Relaxed surfaces of NiPd3Si4 (P21/m)

Miller indices refer to the conventional cell with roughly a = 5.5 Å, b = 3.4 Å, c = 12.0 Å, beta = 90.2°. A slab's termination, or an adsorbate's site, needn't be the most stable one. Unless it was free, the lattice is the bulk crystal's, which may come from another functional.

A (012) slab (8 Ni, 24 Pd and 32 Si atoms), relaxed in r2SCAN:
64
Lattice="5.4752 0 0 0.0397 13.7949 0 0 0 25.2936" pbc="T T F"
Si 4.621 5.541 7.369
Si 3.696 9.172 7.352
Si 4.64 12.784 7.405
Si 3.851 2.239 7.472
Pd 2.777 7.038 8.118
Pd 0.039 10.583 8.133
Pd 2.747 0.261 8.248
Ni 5.47 3.574 8.341
Pd 2.813 4.254 8.392
Pd 5.45 7.741 8.359
Pd 2.833 11.272 8.398
Ni 5.402 0.938 8.629
Si 0.972 5.617 9.03
Si 1.799 9.161 9.011
Si 0.971 12.713 9.096
Si 1.68 2.271 9.164
Si 3.741 7.72 10.197
Si 4.552 11.282 10.221
Si 3.826 0.848 10.299
Si 4.516 4.172 10.257
Ni 0.046 2.208 11.029
Pd 2.722 5.625 11.013
Pd 0.052 9.15 10.984
Pd 2.739 12.625 11.07
Ni 5.482 13.22 11.244
Pd 5.464 6.256 11.314
Pd 2.773 9.761 11.277
Pd 2.761 2.758 11.389
Si 0.935 4.136 12.109
Si 1.789 7.683 12.098
Si 0.926 11.245 12.127
Si 1.557 0.775 12.158
Si 3.958 13.02 13.136
Si 4.589 2.55 13.167
Si 3.726 6.112 13.195
Si 4.58 9.659 13.185
Pd 2.754 11.037 13.905
Ni 0.033 0.575 14.049
Pd 2.742 4.034 14.016
Pd 0.051 7.539 13.979
Pd 2.776 1.17 14.223
Pd 5.463 4.645 14.31
Pd 2.793 8.17 14.281
Ni 5.469 11.587 14.265
Si 0.999 9.623 15.037
Si 1.689 12.947 14.994
Si 0.963 2.513 15.073
Si 1.774 6.075 15.096
Si 3.835 11.524 16.13
Si 4.544 1.082 16.198
Si 3.716 4.634 16.283
Si 4.543 8.178 16.264
Ni 0.113 12.857 16.664
Pd 2.682 2.523 16.896
Pd 0.065 6.054 16.934
Pd 2.702 9.541 16.901
Ni 0.045 10.221 16.953
Pd 2.768 13.534 17.045
Pd 5.476 3.212 17.16
Pd 2.738 6.757 17.175
Si 1.664 11.556 17.822
Si 0.875 1.011 17.888
Si 1.818 4.623 17.942
Si 0.894 8.254 17.925

A (011) slab (8 Ni, 24 Pd and 32 Si atoms), relaxed in r2SCAN:
64
Lattice="5.4752 0 0 0.0397 12.4465 0 0 0 27.6558" pbc="T T F"
Si 4.509 9.643 7.498
Pd 2.618 11.082 7.893
Si 3.716 5.92 8.046
Si 1.316 0.805 8.368
Ni 5.43 11.488 8.397
Pd 0.043 7.477 8.454
Pd 2.85 8.201 8.619
Si 4.807 2.349 8.831
Si 1.035 9.689 9.021
Pd 2.793 3.991 9.191
Pd 5.461 4.733 9.304
Si 1.801 6.241 9.633
Si 3.789 11.76 9.814
Pd 2.82 1.45 10.212
Ni 0.037 0.71 10.397
Si 4.581 8.52 10.412
Si 0.968 2.914 10.631
Pd 2.735 9.944 11.03
Ni 5.5 10.617 10.996
Si 3.746 5.007 11.151
Pd 0.041 6.595 11.6
Si 1.757 12.131 11.569
Pd 2.765 7.222 11.76
Si 4.526 1.668 12.168
Si 0.888 8.87 12.295
Pd 2.72 3.22 12.513
Pd 5.46 3.919 12.697
Si 3.994 10.84 12.888
Si 1.803 5.456 13.096
Ni 0.11 12.398 13.315
Pd 2.785 0.513 13.626
Si 4.544 7.533 13.649
Si 0.971 2.071 14.006
Pd 2.73 9.09 14.03
Ni 5.445 9.652 14.341
Si 3.712 4.147 14.56
Si 1.561 11.209 14.768
Pd 0.055 5.685 14.959
Pd 2.795 6.384 15.143
Si 4.627 0.734 15.361
Si 0.989 7.935 15.487
Pd 2.75 2.382 15.896
Pd 5.474 3.009 16.055
Si 3.798 9.919 16.087
Si 1.769 4.597 16.504
Pd 2.82 12.106 16.626
Ni 0.054 11.433 16.66
Si 4.547 6.689 17.024
Si 0.934 1.084 17.244
Ni 5.478 8.893 17.258
Pd 2.695 8.153 17.444
Si 1.765 10.289 17.842
Si 3.714 3.362 18.023
Pd 0.054 4.871 18.352
Pd 2.722 5.612 18.465
Si 4.519 12.361 18.634
Si 0.708 7.254 18.825
Pd 2.665 1.402 19.036
Pd 5.471 2.126 19.201
Si 4.199 8.799 19.288
Ni 0.124 10.561 19.259
Si 1.799 3.684 19.609
Pd 2.936 10.968 19.763
Si 1.045 12.407 20.158

A (016) slab (12 Ni, 36 Pd and 48 Si atoms), relaxed in r2SCAN:
96
Lattice="5.4752 0 0 0.0397 23.8275 0 0 0 23.6036" pbc="T T F"
Pd 2.551 20.385 7.316
Si 2.009 0.939 7.402
Pd 0.157 2.636 7.376
Si 0.709 18.699 7.379
Si 1.932 12.721 7.536
Ni 0.226 14.395 7.523
Si 4.751 16.646 7.47
Si 3.524 22.774 7.46
Si 4.648 5.006 7.644
Pd 2.55 8.537 7.564
Si 3.57 10.805 7.615
Si 0.608 6.995 7.726
Pd 2.942 14.962 7.713
Pd 5.28 21.016 7.694
Pd 2.901 3.19 7.841
Ni 5.229 9.178 7.975
Pd 2.748 17.677 8.74
Pd 5.5 23.708 8.75
Ni 5.49 11.741 8.829
Pd 2.676 5.845 8.906
Si 1.13 15.787 8.99
Si 1.648 21.84 8.966
Si 1.014 3.991 9.144
Si 4.028 7.802 9.247
Si 1.454 9.902 9.16
Si 4.406 13.716 9.157
Si 3.855 19.779 9.164
Si 4.443 2.006 9.279
Pd 5.484 17.886 9.637
Pd 2.713 0.095 9.651
Pd 2.773 11.875 9.734
Ni 5.443 5.961 9.794
Pd 2.69 2.771 10.708
Ni 0.05 8.645 10.738
Pd 2.732 14.601 10.68
Pd 0.042 20.663 10.668
Si 0.869 12.825 10.773
Si 1.844 18.865 10.799
Si 0.849 1.045 10.892
Si 1.664 6.911 10.901
Si 4.639 10.807 10.898
Si 3.771 4.956 10.992
Si 3.676 16.871 10.965
Pd 2.756 21.114 11.041
Si 4.584 22.942 11.01
Ni 5.447 3.244 11.134
Pd 2.762 9.091 11.089
Pd 5.484 15.092 11.099
Ni 0.028 5.666 12.47
Pd 0.031 17.646 12.505
Pd 2.753 23.647 12.515
Si 1.705 3.954 12.612
Si 0.931 9.796 12.594
Pd 2.759 11.624 12.562
Si 1.839 15.867 12.639
Si 3.811 1.999 12.703
Si 4.626 7.865 12.712
Si 0.876 21.931 12.706
Si 3.671 13.873 12.805
Si 4.646 19.913 12.831
Ni 5.425 0.266 12.866
Pd 2.785 6.139 12.895
Pd 5.473 12.075 12.935
Pd 2.783 18.137 12.924
Ni 0.032 2.949 13.81
Pd 2.742 20.863 13.87
Pd 2.763 8.815 13.952
Pd 0.031 14.852 13.967
Si 1.032 6.904 14.324
Si 1.447 1.109 14.357
Si 1.66 12.959 14.44
Si 1.109 19.022 14.447
Si 4.061 22.836 14.443
Si 4.462 4.92 14.46
Si 3.867 10.898 14.638
Si 4.385 16.951 14.614
Pd 2.799 3.066 14.698
Ni 5.501 20.997 14.775
Pd 0.015 9.03 14.854
Pd 2.767 15.061 14.864
Ni 0.286 23.56 15.629
Pd 2.574 5.721 15.763
Si 4.867 1.915 15.877
Pd 0.235 11.722 15.909
Pd 2.573 17.776 15.891
Pd 2.925 0.374 16.04
Si 0.828 3.904 15.959
Si 1.945 21.933 15.989
Si 1.991 9.964 16.144
Si 0.764 16.092 16.134
Ni 5.289 18.343 16.081
Si 3.583 20.017 16.068
Pd 5.318 6.275 16.228
Si 3.466 7.972 16.201
Si 4.806 14.039 16.225
Pd 2.964 12.353 16.287
